Relaxed structures: Fm-3m Ag(100) on P63mc KSnAs(10-10)

6 cells of Ag(100) on 1 of KSnAs(10-10), with [001] along [1-210]; the film is strained by +3.6% and +0.9% in the plane and −3.0% along its normal. The learned potential PET-MAD placed the film on the substrate, for up to three pairs of terminations. DFT then relaxed up to 6 Å on each side of the interface, with the rest of the substrate held and the rest of the film rigid, and the same atoms of each slab alone.

The interface (Ag36As14K14Sn14), relaxed in r2SCAN+rVV10:
78
Lattice="4.1196 0 0 0 12.6898 0 0 0 48" pbc="T T F"
Sn 2.026 10.263 6.614
K 4.107 0.614 6.655
As 4.087 8.611 6.957
K 2.038 6.089 7.792
As 2.05 2.591 8.028
Sn 4.11 3.635 9.357
Sn 0.011 9.981 9.351
K 2.061 0.163 10.331
As 2.068 8.62 10.528
As 0 2.267 11.713
K 0 6.35 11.713
Sn 2.06 3.588 12.902
Sn 2.06 9.933 12.902
K 0 0.005 14.091
As 0 8.612 14.091
As 2.06 2.267 15.281
K 2.06 6.35 15.281
Sn 0 3.588 16.47
Sn 0 9.933 16.47
K 2.06 0.005 17.659
As 2.06 8.612 17.659
As 0 2.267 18.848
K 0 6.35 18.848
Sn 2.06 3.588 20.038
Sn 2.06 9.933 20.038
K 0 0.005 21.227
As 0 8.612 21.227
As 2.06 2.267 22.416
K 2.06 6.35 22.416
Sn 0 3.588 23.605
Sn 0 9.933 23.605
K 2.06 0.005 24.795
As 2.06 8.612 24.795
As 4.118 2.186 25.923
K 0 6.468 25.953
Sn 2.059 3.602 26.936
Sn 2.055 10.125 27.15
K 4.115 12.628 28.484
As 4.115 9.187 28.665
K 2.054 6.775 28.86
As 2.053 2.316 29.491
Sn 4.112 4.143 29.637
Ag 4.106 10.293 31.201
Ag 2.046 12.433 31.494
Ag 4.106 1.816 31.584
Ag 2.045 8.251 31.607
Ag 2.048 4.062 31.702
Ag 4.106 6.173 31.673
Ag 2.045 10.374 33.427
Ag 4.105 12.376 33.432
Ag 4.105 8.321 33.521
Ag 2.045 1.824 33.561
Ag 4.107 3.973 33.601
Ag 2.046 6.173 33.591
Ag 4.105 1.833 35.486
Ag 2.046 3.999 35.503
Ag 4.106 6.142 35.507
Ag 2.045 8.274 35.481
Ag 4.105 10.369 35.467
Ag 2.046 12.425 35.472
Ag 2.046 1.885 37.454
Ag 4.105 4 37.454
Ag 2.046 6.115 37.454
Ag 4.105 8.23 37.454
Ag 2.046 10.345 37.454
Ag 4.105 12.46 37.454
Ag 4.102 1.883 39.443
Ag 2.042 3.998 39.443
Ag 4.102 6.113 39.443
Ag 2.042 8.228 39.443
Ag 4.102 10.343 39.443
Ag 2.042 12.458 39.443
Ag 2.041 1.885 41.381
Ag 4.101 4 41.381
Ag 2.041 6.115 41.381
Ag 4.101 8.23 41.381
Ag 2.041 10.345 41.381
Ag 4.101 12.46 41.381

The strained slab of Fm-3m Ag(100) alone (Ag36), relaxed in r2SCAN+rVV10:
36
Lattice="4.1196 0 0 0 12.6898 0 0 0 23.04" pbc="T T F"
Ag 4.103 1.882 6.631
Ag 2.043 3.997 6.631
Ag 4.103 6.112 6.631
Ag 2.043 8.227 6.631
Ag 4.103 10.342 6.631
Ag 2.043 12.457 6.631
Ag 2.044 1.882 8.571
Ag 4.103 3.997 8.571
Ag 2.044 6.112 8.571
Ag 4.103 8.227 8.571
Ag 2.044 10.342 8.571
Ag 4.103 12.457 8.571
Ag 4.104 1.881 10.535
Ag 2.044 3.996 10.535
Ag 4.104 6.111 10.535
Ag 2.044 8.226 10.535
Ag 4.104 10.341 10.535
Ag 2.044 12.456 10.535
Ag 2.045 1.881 12.509
Ag 4.105 3.996 12.509
Ag 2.045 6.111 12.509
Ag 4.105 8.226 12.509
Ag 2.045 10.341 12.509
Ag 4.105 12.456 12.509
Ag 4.102 1.879 14.498
Ag 2.042 3.994 14.498
Ag 4.102 6.109 14.498
Ag 2.042 8.224 14.498
Ag 4.102 10.339 14.498
Ag 2.042 12.454 14.498
Ag 2.041 1.881 16.436
Ag 4.1 3.996 16.436
Ag 2.041 6.111 16.436
Ag 4.1 8.226 16.436
Ag 2.041 10.341 16.436
Ag 4.1 12.456 16.436
